Relaxed structures from a DFT study of the gas-phase protolysis TaCl5 + H2O2 → Ta(OOH)Cl4 + HCl

They can include metastable forms and fragments. Learned potentials proposed many of the starting structures.

A free molecule (4 Cl, 1 H, 2 O and 1 Ta atoms, singlet), relaxed in ωB97X-D3(BJ):
8
pbc="F F F"
Ta 0.276 0.426 0.226
Cl 0.684 1.668 2.075
Cl -0.155 2.266 -1.095
Cl 2.154 -0.041 -1
Cl 0.612 -1.58 1.421
O -1.592 -0.11 0.061
O -1.014 -0.861 -1.027
H -0.965 -1.768 -0.661

The reactants' complex (5 Cl, 2 H, 2 O and 1 Ta atoms, singlet), relaxed in ωB97X-D3(BJ):
10
pbc="F F F"
Ta 0.788 -0.454 0.453
Cl 1.174 -2.208 -0.979
Cl 2.429 -0.843 1.935
Cl 1.949 0.941 -1.023
Cl -0.036 1.507 1.485
Cl -0.946 -1.606 1.421
O -0.867 0.12 -1.084
H -0.528 0.776 -1.718
O -2.111 0.652 -0.659
H -1.853 1.114 0.169
